Relaxed structures: P63/mmc Li3P(10-11) on P4mm BaTiO3(110)

2 cells of Li3P(10-11) on 3 of BaTiO3(110), with [1-210] along [001]; the film is strained by +0.7% and −4.3% in the plane and +0.9% along its normal. The learned potential PET-MAD placed the film on the substrate, for up to three pairs of terminations. DFT then relaxed up to 6 Å on each side of the interface, with the rest of the substrate held and the rest of the film rigid, and the same atoms of each slab alone.

The interface (21 Ba, 84 Li, 63 O, 28 P and 21 Ti atoms), relaxed in r2SCAN+rVV10:
217
Lattice="4.0379 0 0 0 16.8694 0 0 0 56" pbc="T T F"
O 1.973 1.396 6.833
O 1.973 7.019 6.833
O 1.973 12.642 6.833
Ba 4.036 5.618 7.854
Ba 4.036 11.241 7.854
Ba 4.036 16.864 7.854
O 3.964 2.929 8.016
O 3.964 8.552 8.016
O 3.964 14.175 8.016
Ti 2.059 2.592 8.097
Ti 2.059 8.215 8.097
Ti 2.059 13.838 8.097
O 1.956 4.353 9.34
O 1.956 9.976 9.34
O 1.956 15.599 9.34
O 1.985 1.456 9.503
O 1.985 7.079 9.503
O 1.985 12.703 9.503
Ti 2.103 5.542 10.809
O 3.947 5.612 10.807
Ti 2.103 11.165 10.809
O 3.947 11.236 10.807
Ti 2.103 16.788 10.809
O 3.947 16.859 10.807
Ba 0.016 2.79 10.853
Ba 0.016 8.413 10.853
Ba 0.016 14.036 10.853
O 1.974 1.406 12.235
O 1.974 4.217 12.235
O 1.974 7.029 12.235
O 1.974 9.841 12.235
O 1.974 12.652 12.235
O 1.974 15.464 12.235
Ba 0.013 0 13.641
Ti 2.087 2.812 13.641
O 3.953 2.812 13.641
Ba 0.013 5.623 13.641
Ti 2.087 8.435 13.641
O 3.953 8.435 13.641
Ba 0.013 11.246 13.641
Ti 2.087 14.058 13.641
O 3.953 14.058 13.641
O 1.974 1.406 15.047
O 1.974 4.217 15.047
O 1.974 7.029 15.047
O 1.974 9.841 15.047
O 1.974 12.652 15.047
O 1.974 15.464 15.047
Ti 2.087 0 16.453
O 3.953 0 16.453
Ba 0.013 2.812 16.453
Ti 2.087 5.623 16.453
O 3.953 5.623 16.453
Ba 0.013 8.435 16.453
Ti 2.087 11.246 16.453
O 3.953 11.246 16.453
Ba 0.013 14.058 16.453
O 1.974 1.406 17.858
O 1.974 4.217 17.858
O 1.974 7.029 17.858
O 1.974 9.841 17.858
O 1.974 12.652 17.858
O 1.974 15.464 17.858
Ba 0.013 0 19.264
Ti 2.087 2.812 19.264
O 3.953 2.812 19.264
Ba 0.013 5.623 19.264
Ti 2.087 8.435 19.264
O 3.953 8.435 19.264
Ba 0.013 11.246 19.264
Ti 2.087 14.058 19.264
O 3.953 14.058 19.264
O 1.972 1.421 20.641
O 1.966 4.23 20.719
O 1.96 7.034 20.723
O 1.976 9.827 20.676
O 1.975 12.649 20.665
O 1.974 15.444 20.708
Ba 0.002 2.792 22.016
Ba 0.004 8.445 22.023
Ti 2.097 11.336 22.04
Ti 2.073 5.603 22.082
O 3.921 5.631 22.102
O 3.961 11.245 22.074
Ti 2.097 16.774 22.093
O 3.954 16.861 22.099
Ba 0.019 14.065 22.177
O 1.996 1.468 23.374
O 1.994 12.644 23.424
O 1.983 9.869 23.509
O 1.893 4.291 23.58
O 1.961 6.963 23.62
O 1.978 15.552 23.553
Ti 2.049 2.662 24.721
Ti 2.047 8.535 24.734
O 3.988 8.414 24.809
Ba 3.99 5.653 24.895
Ba 0.003 11.238 24.895
O 3.876 2.974 25.008
O 4.024 13.997 25.017
Ba 4.003 16.74 25.02
Ti 2.023 13.896 25.145
O 1.707 1.505 26.034
O 2.011 12.421 26.094
O 1.991 9.233 26.417
Li 0.023 8.764 26.753
Li 0.235 2.7 27.058
Li 0.019 13.557 27.084
Li 2.027 10.878 27.385
P 2.05 15.255 27.422
Li 2.062 0.828 27.591
P 0.07 6.635 28.031
Li 2.101 5.347 28.068
Li 2.066 7.993 28.148
P 0.019 11.36 28.653
P 2.174 2.942 28.77
Li 2.048 12.98 28.822
Li 0.046 15.717 28.811
Li 0.103 4.49 29.273
Li 0.053 9.102 29.773
Li 2.121 0.77 29.999
Li 0.12 2.301 30.174
Li 2.064 10.805 30.209
Li 0.082 6.8 30.628
Li 0.05 12.474 30.777
Li 2.088 15.193 30.842
Li 2.128 3.961 30.922
P 0.083 16.812 31.204
P 2.09 8.476 31.286
P 0.101 4.522 31.997
P 2.078 13.007 31.965
Li 2.095 0.563 32.446
Li 0.076 8.998 32.446
Li 2.097 6.18 32.458
Li 0.078 14.615 32.458
Li 0.077 2.229 33.013
Li 2.096 10.664 33.013
Li 2.097 3.94 33.564
Li 0.078 12.375 33.564
Li 0.078 5.603 34.131
Li 2.094 8.424 34.115
Li 2.097 14.038 34.131
Li 0.075 16.859 34.115
P 2.096 1.626 34.633
P 0.077 10.061 34.633
P 2.097 6.147 35.262
P 0.078 14.582 35.262
Li 0.076 2.171 35.765
Li 0.078 7.787 35.777
Li 2.095 10.605 35.765
Li 2.097 16.222 35.777
Li 2.096 3.836 36.332
Li 0.077 12.271 36.332
Li 0.078 5.548 36.883
Li 2.097 13.982 36.883
Li 2.094 1.597 37.434
Li 0.075 10.031 37.434
Li 2.097 7.211 37.45
Li 0.078 15.646 37.45
P 0.077 3.234 37.953
P 2.096 11.668 37.953
P 0.078 7.754 38.581
P 2.097 16.189 38.581
Li 0.078 0.96 39.096
Li 2.095 3.778 39.084
Li 2.097 9.395 39.096
Li 0.076 12.213 39.084
Li 0.077 5.444 39.651
Li 2.096 13.878 39.651
Li 2.097 7.155 40.202
Li 0.078 15.59 40.202
Li 2.097 0.384 40.769
Li 0.075 3.204 40.753
Li 0.078 8.818 40.769
Li 2.094 11.639 40.753
P 2.096 4.841 41.272
P 0.077 13.276 41.272
P 0.078 0.927 41.9
P 2.097 9.362 41.9
Li 2.097 2.567 42.415
Li 0.076 5.386 42.403
Li 0.078 11.002 42.415
Li 2.095 13.82 42.403
Li 2.096 7.051 42.97
Li 0.077 15.486 42.97
Li 2.097 0.328 43.522
Li 0.078 8.762 43.522
Li 0.078 1.991 44.089
Li 2.094 4.812 44.072
Li 2.097 10.426 44.089
Li 0.075 13.246 44.072
P 0.077 6.485 44.582
P 2.096 14.919 44.582
P 2.097 2.536 45.173
P 0.078 10.971 45.173
Li 0.076 4.229 45.702
Li 2.096 7.172 45.675
Li 2.095 12.664 45.702
Li 0.077 15.607 45.675
Li 2.097 0.365 46.488
Li 0.078 8.8 46.488
Li 0.078 2.031 46.693
Li 2.097 10.466 46.693
Li 0.077 6.376 47.188
Li 2.096 14.81 47.188
Li 2.095 3.615 47.364
Li 0.076 12.05 47.364
P 2.096 8.193 48.01
P 0.077 16.628 48.01
P 0.076 4.274 48.376
P 2.095 12.708 48.376
Li 2.097 5.523 48.994
Li 0.078 13.957 48.994
Li 0.077 2.047 49.225
Li 0.077 7.875 49.214
Li 2.096 10.482 49.225
Li 2.096 16.309 49.214

The strained slab of P63/mmc Li3P(10-11) alone (84 Li and 28 P atoms), relaxed in r2SCAN+rVV10:
112
Lattice="4.0379 0 0 0 16.8694 0 0 0 35.84" pbc="T T F"
Li 2.098 0.534 6.959
Li 0.068 3.131 6.976
Li 0.079 8.969 6.959
Li 2.087 11.566 6.976
Li 2.087 5.502 7.189
Li 0.068 13.937 7.189
P 0.067 6.747 7.814
P 2.086 15.182 7.814
P 2.088 2.823 8.179
P 0.069 11.258 8.179
Li 2.087 7.398 8.83
Li 0.068 15.832 8.83
Li 0.071 4.64 9
Li 2.09 13.075 9
Li 2.086 0.55 9.493
Li 0.067 8.985 9.493
Li 0.068 2.213 9.699
Li 2.087 10.648 9.699
Li 2.088 3.836 10.517
Li 0.067 6.789 10.488
Li 0.069 12.271 10.517
Li 2.086 15.223 10.488
P 0.067 0.047 11.018
P 2.086 8.481 11.018
P 0.068 4.532 11.606
P 2.087 12.967 11.606
Li 2.086 0.589 12.102
Li 2.087 6.206 12.114
Li 0.067 9.024 12.102
Li 0.068 14.64 12.114
Li 0.068 2.255 12.669
Li 2.087 10.689 12.669
Li 2.087 3.966 13.22
Li 0.068 12.401 13.22
Li 0.066 0.015 13.771
Li 0.069 5.629 13.787
Li 2.085 8.45 13.771
Li 2.088 14.064 13.787
P 2.086 1.652 14.289
P 0.068 10.087 14.289
P 2.087 6.173 14.918
P 0.069 14.607 14.918
Li 0.067 2.196 15.421
Li 0.068 7.813 15.433
Li 2.086 10.631 15.421
Li 2.087 16.248 15.433
Li 2.087 3.862 15.988
Li 0.068 12.297 15.988
Li 0.068 5.573 16.539
Li 2.087 14.008 16.539
Li 2.085 1.623 17.09
Li 2.088 7.237 17.106
Li 0.066 10.057 17.09
Li 0.069 15.671 17.106
P 0.068 3.259 17.608
P 2.086 11.694 17.608
P 0.069 7.78 18.237
P 2.087 16.215 18.237
Li 2.086 3.804 18.74
Li 0.067 12.238 18.74
Li 0.068 0.986 18.752
Li 2.087 9.42 18.752
Li 0.068 5.469 19.307
Li 2.087 13.904 19.307
Li 2.087 7.181 19.858
Li 0.068 15.615 19.858
Li 2.088 0.409 20.425
Li 0.066 3.23 20.409
Li 0.069 8.844 20.425
Li 2.085 11.665 20.409
P 2.086 4.867 20.928
P 0.068 13.302 20.928
P 0.069 0.953 21.556
P 2.087 9.387 21.556
Li 2.087 2.593 22.071
Li 0.067 5.411 22.059
Li 0.068 11.028 22.071
Li 2.086 13.846 22.059
Li 2.087 7.077 22.626
Li 0.068 15.511 22.626
Li 2.087 0.353 23.177
Li 0.068 8.788 23.177
Li 0.069 2.017 23.744
Li 2.085 4.837 23.728
Li 2.088 10.451 23.744
Li 0.066 13.272 23.728
P 0.068 6.511 24.238
P 2.087 14.945 24.238
P 2.087 2.562 24.829
P 0.068 10.997 24.829
Li 2.087 7.198 25.331
Li 0.068 15.632 25.331
Li 0.067 4.255 25.358
Li 2.086 12.69 25.358
Li 2.087 0.391 26.144
Li 0.068 8.825 26.144
Li 0.068 2.057 26.349
Li 2.087 10.491 26.349
Li 0.068 6.401 26.844
Li 2.087 14.836 26.844
Li 2.085 3.64 27.02
Li 0.066 12.075 27.02
P 2.087 8.219 27.666
P 0.068 16.654 27.666
P 0.067 4.299 28.032
P 2.086 12.734 28.032
Li 2.087 5.548 28.65
Li 0.068 13.983 28.65
Li 0.067 2.073 28.881
Li 0.068 7.9 28.87
Li 2.086 10.507 28.881
Li 2.087 16.335 28.87

The interface (21 Ba, 84 Li, 63 O, 28 P and 21 Ti atoms), relaxed in r2SCAN+rVV10:
217
Lattice="4.0379 0 0 0 16.8694 0 0 0 57.6" pbc="T T F"
O 1.973 1.396 7.235
O 1.973 7.019 7.235
O 1.973 12.642 7.235
Ba 4.036 5.618 8.257
Ba 4.036 11.241 8.257
Ba 4.036 16.864 8.257
O 3.964 2.929 8.418
O 3.964 8.552 8.418
O 3.964 14.175 8.418
Ti 2.059 2.592 8.499
Ti 2.059 8.215 8.499
Ti 2.059 13.838 8.499
O 1.956 4.353 9.742
O 1.956 9.976 9.742
O 1.956 15.599 9.742
O 1.985 1.456 9.906
O 1.985 7.079 9.906
O 1.985 12.703 9.906
Ti 2.103 5.542 11.212
O 3.947 5.612 11.21
Ti 2.103 11.165 11.212
O 3.947 11.236 11.21
Ti 2.103 16.788 11.212
O 3.947 16.859 11.21
Ba 0.016 2.79 11.255
Ba 0.016 8.413 11.255
Ba 0.016 14.036 11.255
O 1.974 1.406 12.638
O 1.974 4.217 12.638
O 1.974 7.029 12.638
O 1.974 9.841 12.638
O 1.974 12.652 12.638
O 1.974 15.464 12.638
Ba 0.013 0 14.043
Ti 2.087 2.812 14.043
O 3.953 2.812 14.043
Ba 0.013 5.623 14.043
Ti 2.087 8.435 14.043
O 3.953 8.435 14.043
Ba 0.013 11.246 14.043
Ti 2.087 14.058 14.043
O 3.953 14.058 14.043
O 1.974 1.406 15.449
O 1.974 4.217 15.449
O 1.974 7.029 15.449
O 1.974 9.841 15.449
O 1.974 12.652 15.449
O 1.974 15.464 15.449
Ti 2.087 0 16.855
O 3.953 0 16.855
Ba 0.013 2.812 16.855
Ti 2.087 5.623 16.855
O 3.953 5.623 16.855
Ba 0.013 8.435 16.855
Ti 2.087 11.246 16.855
O 3.953 11.246 16.855
Ba 0.013 14.058 16.855
O 1.974 1.406 18.261
O 1.974 4.217 18.261
O 1.974 7.029 18.261
O 1.974 9.841 18.261
O 1.974 12.652 18.261
O 1.974 15.464 18.261
Ba 0.013 0 19.667
Ti 2.087 2.812 19.667
O 3.953 2.812 19.667
Ba 0.013 5.623 19.667
Ti 2.087 8.435 19.667
O 3.953 8.435 19.667
Ba 0.013 11.246 19.667
Ti 2.087 14.058 19.667
O 3.953 14.058 19.667
O 1.961 7.029 21.037
O 1.972 1.451 21.063
O 1.961 4.222 21.107
O 1.981 9.859 21.072
O 1.97 12.698 21.058
O 1.982 15.487 21.129
Ba 0.006 2.804 22.448
Ba 4.021 8.479 22.367
O 3.957 0.028 22.537
Ti 2.09 5.571 22.461
O 3.915 5.624 22.484
Ti 2.099 11.317 22.486
O 3.966 11.305 22.463
Ti 2.103 16.79 22.531
Ba 0.024 14.081 22.574
O 1.952 7.106 23.72
O 2.002 12.723 23.85
O 1.995 1.511 23.852
O 2.008 9.997 23.907
O 1.889 4.371 23.998
O 1.984 15.601 23.998
Ti 1.921 8.338 25.01
O 0.007 8.578 25.11
Ti 2.046 2.738 25.171
Ba 0.004 11.226 25.253
O 3.857 3.076 25.467
Ba 4.006 5.789 25.504
Ti 2.059 13.875 25.545
O 4.016 14.019 25.456
Ba 4.034 16.776 25.494
O 2.03 7.219 26.377
O 2.015 12.397 26.516
O 1.698 1.652 26.557
Li 0.051 13.592 27.593
Li 0.284 2.717 27.656
P 2.065 15.278 27.911
Li 2.074 0.864 28.1
Li 2.12 7.71 28.074
Li 2.06 11.339 28.064
Li 2.138 5.16 28.626
P 0.1 6.595 29.075
P 0.05 11.456 29.339
Li 0.067 15.713 29.355
P 2.199 2.853 29.49
Li 2.08 13.146 29.712
Li 0.129 4.437 30.129
Li 2.116 6.94 30.343
Li 0.083 8.972 30.269
Li 2.146 0.659 30.658
Li 0.147 2.169 30.823
Li 2.094 10.758 30.859
Li 0.08 12.419 31.566
Li 2.155 3.832 31.708
Li 0.102 6.819 31.729
Li 2.12 15.204 31.724
P 0.111 16.761 31.955
P 2.121 8.447 32.153
P 2.107 12.981 32.742
P 0.127 4.491 32.802
Li 2.124 0.541 33.243
Li 0.105 8.976 33.243
Li 2.125 6.158 33.255
Li 0.106 14.592 33.255
Li 0.106 2.207 33.81
Li 2.125 10.641 33.81
Li 2.125 3.918 34.361
Li 0.106 12.353 34.361
Li 0.107 5.581 34.928
Li 2.123 8.402 34.912
Li 2.126 14.016 34.928
Li 0.104 16.837 34.912
P 2.124 1.604 35.431
P 0.106 10.039 35.431
P 2.126 6.125 36.059
P 0.107 14.559 36.059
Li 0.105 2.148 36.562
Li 0.106 7.765 36.574
Li 2.124 10.583 36.562
Li 2.125 16.2 36.574
Li 2.125 3.814 37.129
Li 0.106 12.249 37.129
Li 0.106 5.525 37.68
Li 2.125 13.96 37.68
Li 2.123 1.575 38.231
Li 2.126 7.189 38.247
Li 0.104 10.009 38.231
Li 0.107 15.623 38.247
P 0.106 3.212 38.75
P 2.124 11.646 38.75
P 0.107 7.732 39.379
P 2.126 16.167 39.379
Li 0.106 0.938 39.893
Li 2.124 3.756 39.882
Li 2.125 9.373 39.893
Li 0.105 12.191 39.882
Li 0.106 5.421 40.448
Li 2.125 13.856 40.448
Li 2.125 7.133 40.999
Li 0.106 15.568 40.999
Li 2.126 0.361 41.567
Li 0.104 3.182 41.55
Li 0.107 8.796 41.567
Li 2.123 11.617 41.55
P 2.124 4.819 42.069
P 0.106 13.254 42.069
P 0.107 0.905 42.698
P 2.126 9.34 42.698
Li 2.125 2.545 43.212
Li 0.105 5.363 43.201
Li 0.106 10.98 43.212
Li 2.124 13.798 43.201
Li 2.125 7.029 43.767
Li 0.106 15.464 43.767
Li 2.125 0.305 44.319
Li 0.106 8.74 44.319
Li 0.107 1.969 44.886
Li 2.123 4.789 44.869
Li 2.126 10.403 44.886
Li 0.104 13.224 44.869
P 0.105 6.447 45.36
P 2.124 14.882 45.36
P 2.126 2.583 46
P 0.107 11.018 46
Li 0.106 4.148 46.419
Li 2.124 7.068 46.445
Li 2.125 12.583 46.419
Li 0.105 15.503 46.445
Li 2.123 0.328 47.093
Li 0.104 8.763 47.093
Li 0.103 2.049 47.892
Li 2.122 10.483 47.892
Li 2.125 3.953 48.002
Li 0.106 12.388 48.002
Li 0.102 6.442 48.069
Li 2.122 14.877 48.069
P 2.123 8.082 48.647
P 0.104 16.517 48.647
P 0.106 4.273 49.368
P 2.125 12.708 49.368
Li 2.124 0.039 49.803
Li 2.12 5.907 49.8
Li 0.105 8.474 49.803
Li 0.101 14.341 49.8
Li 2.125 3.362 50.427
Li 0.106 11.797 50.427

The strained slab of P63/mmc Li3P(10-11) alone (84 Li and 28 P atoms), relaxed in r2SCAN+rVV10:
112
Lattice="4.0379 0 0 0 16.8694 0 0 0 35.84" pbc="T T F"
Li 2.115 7.604 6.558
Li 0.095 16.043 6.558
Li 0.102 2.508 7.176
Li 2.115 5.074 7.188
Li 2.117 10.932 7.181
Li 0.094 13.507 7.185
P 0.098 6.705 7.615
P 2.117 15.144 7.615
P 2.12 2.898 8.338
P 0.098 11.334 8.339
Li 0.099 4.534 8.918
Li 2.116 12.971 8.919
Li 2.115 7.022 8.98
Li 0.096 15.456 8.983
Li 2.119 0.492 9.087
Li 0.095 8.931 9.091
Li 0.098 2.208 9.884
Li 2.116 10.645 9.889
Li 2.117 3.898 10.543
Li 0.096 12.333 10.544
Li 0.094 6.834 10.564
Li 2.115 15.271 10.565
P 2.114 8.391 10.982
P 0.097 16.827 10.983
P 0.097 4.53 11.622
P 2.115 12.965 11.623
Li 2.114 0.569 12.099
Li 2.115 6.185 12.111
Li 0.095 9.003 12.099
Li 0.097 14.62 12.111
Li 0.096 2.234 12.666
Li 2.115 10.669 12.666
Li 2.116 3.946 13.217
Li 0.097 12.38 13.217
Li 0.097 5.609 13.784
Li 2.113 8.43 13.768
Li 2.116 14.044 13.784
Li 0.094 16.864 13.768
P 2.115 1.632 14.286
P 0.096 10.066 14.286
P 2.116 6.152 14.915
P 0.097 14.587 14.915
Li 0.095 2.176 15.418
Li 0.097 7.793 15.43
Li 2.114 10.611 15.418
Li 2.115 16.227 15.43
Li 2.115 3.842 15.985
Li 0.096 12.276 15.985
Li 0.097 5.553 16.536
Li 2.116 13.988 16.536
Li 2.113 1.602 17.087
Li 2.116 7.216 17.103
Li 0.094 10.037 17.087
Li 0.097 15.651 17.103
P 0.096 3.239 17.605
P 2.115 11.674 17.605
P 0.097 7.76 18.234
P 2.116 16.195 18.234
Li 0.097 0.965 18.749
Li 2.114 3.784 18.737
Li 2.115 9.4 18.749
Li 0.095 12.218 18.737
Li 0.096 5.449 19.304
Li 2.115 13.884 19.304
Li 2.116 7.16 19.855
Li 0.097 15.595 19.855
Li 2.116 0.389 20.422
Li 0.094 3.21 20.406
Li 0.097 8.824 20.422
Li 2.113 11.644 20.406
P 2.115 4.847 20.924
P 0.096 13.281 20.924
P 0.097 0.932 21.553
P 2.116 9.367 21.553
Li 2.115 2.573 22.068
Li 0.095 5.391 22.056
Li 0.097 11.007 22.068
Li 2.114 13.826 22.056
Li 2.115 7.056 22.623
Li 0.096 15.491 22.623
Li 2.116 0.333 23.174
Li 0.097 8.768 23.174
Li 0.097 1.996 23.741
Li 2.113 4.817 23.725
Li 2.116 10.431 23.741
Li 0.094 13.252 23.725
P 0.096 6.475 24.216
P 2.115 14.91 24.216
P 2.116 2.611 24.856
P 0.097 11.046 24.856
Li 0.097 4.176 25.275
Li 2.114 7.096 25.3
Li 2.116 12.61 25.275
Li 0.095 15.53 25.3
Li 2.113 0.356 25.949
Li 0.094 8.79 25.949
Li 0.093 2.076 26.748
Li 2.112 10.511 26.748
Li 2.115 3.981 26.857
Li 0.093 6.47 26.925
Li 0.096 12.416 26.857
Li 2.112 14.904 26.925
P 2.113 8.11 27.502
P 0.094 16.544 27.502
P 0.096 4.301 28.224
P 2.115 12.735 28.224
Li 2.114 0.067 28.659
Li 2.11 5.934 28.656
Li 0.095 8.502 28.659
Li 0.091 14.369 28.656
Li 2.115 3.39 29.282
Li 0.096 11.825 29.282

The interface (21 Ba, 84 Li, 63 O, 28 P and 21 Ti atoms), relaxed in r2SCAN+rVV10:
217
Lattice="4.0379 0 0 0 16.8694 0 0 0 57.6" pbc="T T F"
O 1.973 1.396 6.536
O 1.973 7.019 6.536
O 1.973 12.642 6.536
Ba 4.036 5.618 7.557
Ba 4.036 11.241 7.557
Ba 4.036 16.864 7.557
O 3.964 2.929 7.719
O 3.964 8.552 7.719
O 3.964 14.175 7.719
Ti 2.059 2.592 7.8
Ti 2.059 8.215 7.8
Ti 2.059 13.838 7.8
O 1.956 4.353 9.042
O 1.956 9.976 9.042
O 1.956 15.599 9.042
O 1.985 1.456 9.206
O 1.985 7.079 9.206
O 1.985 12.703 9.206
Ti 2.103 5.542 10.512
O 3.947 5.612 10.51
Ti 2.103 11.165 10.512
O 3.947 11.236 10.51
Ti 2.103 16.788 10.512
O 3.947 16.859 10.51
Ba 0.016 2.79 10.556
Ba 0.016 8.413 10.556
Ba 0.016 14.036 10.556
O 1.974 1.406 11.938
O 1.974 4.217 11.938
O 1.974 7.029 11.938
O 1.974 9.841 11.938
O 1.974 12.652 11.938
O 1.974 15.464 11.938
Ba 0.013 0 13.344
Ti 2.087 2.812 13.344
O 3.953 2.812 13.344
Ba 0.013 5.623 13.344
Ti 2.087 8.435 13.344
O 3.953 8.435 13.344
Ba 0.013 11.246 13.344
Ti 2.087 14.058 13.344
O 3.953 14.058 13.344
O 1.974 1.406 14.75
O 1.974 4.217 14.75
O 1.974 7.029 14.75
O 1.974 9.841 14.75
O 1.974 12.652 14.75
O 1.974 15.464 14.75
Ti 2.087 0 16.155
O 3.953 0 16.155
Ba 0.013 2.812 16.155
Ti 2.087 5.623 16.155
O 3.953 5.623 16.155
Ba 0.013 8.435 16.155
Ti 2.087 11.246 16.155
O 3.953 11.246 16.155
Ba 0.013 14.058 16.155
O 1.974 1.406 17.561
O 1.974 4.217 17.561
O 1.974 7.029 17.561
O 1.974 9.841 17.561
O 1.974 12.652 17.561
O 1.974 15.464 17.561
Ba 0.013 0 18.967
Ti 2.087 2.812 18.967
O 3.953 2.812 18.967
Ba 0.013 5.623 18.967
Ti 2.087 8.435 18.967
O 3.953 8.435 18.967
Ba 0.013 11.246 18.967
Ti 2.087 14.058 18.967
O 3.953 14.058 18.967
O 1.967 7.072 20.337
O 1.978 1.447 20.363
O 1.972 4.239 20.388
O 1.978 9.88 20.394
O 1.964 12.69 20.367
O 1.975 15.469 20.428
Ba 0.017 2.789 21.716
O 3.939 5.654 21.743
Ba 0.006 8.46 21.706
Ti 2.105 5.583 21.756
Ti 2.09 11.261 21.767
O 3.945 11.303 21.789
Ba 0.013 14.081 21.834
O 3.946 16.865 21.837
Ti 2.106 16.781 21.864
O 1.975 7.115 23.065
O 1.963 1.412 23.174
O 1.953 10.027 23.234
O 1.976 12.745 23.173
O 1.947 4.428 23.255
O 1.971 15.575 23.336
Ti 2.091 2.771 24.391
O 3.954 2.961 24.365
Ti 2.051 8.342 24.382
O 3.959 8.608 24.43
Ba 4.026 11.224 24.6
Ba 4.027 5.739 24.719
Ti 2.058 13.883 24.689
O 3.97 14.066 24.68
Ba 0.039 0.132 24.873
O 1.942 7.331 25.8
O 1.978 12.478 25.867
O 1.926 1.995 25.964
Li 0.002 14.002 26.546
Li 1.907 3.401 27.242
P 1.999 15.228 27.231
Li 1.93 6.518 27.395
P 3.938 5.078 27.777
Li 1.986 12.327 27.82
Li 4.008 16.286 28.144
Li 3.937 3.101 28.886
Li 3.966 13.873 29.203
Li 1.924 4.967 29.314
Li 1.938 9.783 29.363
Li 3.947 6.818 29.489
P 3.962 11.428 29.634
Li 1.962 15.647 29.599
Li 3.95 1.225 30.296
P 1.927 2.62 30.291
P 1.932 7.47 30.74
Li 1.941 11.968 30.914
P 3.973 15.774 30.872
Li 3.956 9.107 31.046
Li 3.949 3.615 31.258
Li 1.934 0.524 31.539
Li 3.961 13.519 31.91
Li 1.934 5.231 32.001
Li 3.954 6.9 32.306
Li 1.944 15.15 32.404
Li 3.957 0.027 32.98
Li 1.936 2.848 32.963
Li 1.938 8.462 32.98
Li 3.955 11.282 32.963
P 3.956 4.485 33.482
P 1.937 12.919 33.482
P 1.938 0.571 34.111
P 3.957 9.005 34.111
Li 3.957 2.211 34.625
Li 1.936 5.029 34.614
Li 1.938 10.646 34.625
Li 3.955 13.464 34.614
Li 3.956 6.695 35.181
Li 1.937 15.129 35.181
Li 1.938 8.406 35.732
Li 3.957 16.841 35.732
Li 1.938 1.635 36.299
Li 3.955 4.455 36.282
Li 3.957 10.069 36.299
Li 1.936 12.89 36.282
P 1.937 6.092 36.801
P 3.956 14.527 36.801
P 3.957 2.178 37.43
P 1.938 10.613 37.43
Li 1.938 3.818 37.944
Li 3.955 6.636 37.933
Li 3.957 12.253 37.944
Li 1.936 15.071 37.933
Li 1.937 8.302 38.5
Li 3.956 16.737 38.5
Li 1.938 1.579 39.051
Li 3.957 10.013 39.051
Li 3.957 3.242 39.618
Li 1.936 6.063 39.602
Li 1.938 11.677 39.618
Li 3.955 14.497 39.602
P 3.956 7.7 40.12
P 1.937 16.134 40.12
P 1.938 3.785 40.749
P 3.957 12.22 40.749
Li 3.957 5.426 41.264
Li 1.936 8.244 41.252
Li 1.938 13.86 41.264
Li 3.955 16.679 41.252
Li 1.937 1.475 41.819
Li 3.956 9.909 41.819
Li 3.957 3.186 42.37
Li 1.938 11.621 42.37
Li 1.938 4.849 42.937
Li 3.955 7.67 42.921
Li 3.957 13.284 42.937
Li 1.936 16.105 42.921
P 3.956 0.872 43.439
P 1.937 9.307 43.439
P 3.957 5.393 44.068
P 1.938 13.828 44.068
Li 1.936 1.416 44.571
Li 1.938 7.033 44.583
Li 3.955 9.851 44.571
Li 3.957 15.468 44.583
Li 3.957 3.096 45.11
Li 1.938 11.53 45.11
Li 1.938 4.791 45.656
Li 3.956 13.226 45.656
Li 3.955 0.875 46.186
Li 1.936 9.31 46.186
Li 3.957 6.473 46.272
Li 1.938 14.908 46.272
P 1.937 2.508 46.715
P 3.955 10.943 46.715
P 1.939 7.136 47.452
P 3.958 15.571 47.452
Li 1.936 0.227 47.678
Li 3.955 8.662 47.678
Li 3.954 3.069 47.828
Li 1.935 11.503 47.828
Li 1.937 4.771 48.416
Li 3.956 13.206 48.416
Li 3.956 6.353 48.944
Li 1.937 14.787 48.944
Li 1.933 2.619 49.574
Li 3.952 11.054 49.574
P 3.956 4.096 49.989
P 1.937 12.531 49.989
Li 1.938 4.705 51.149
Li 3.957 13.14 51.149
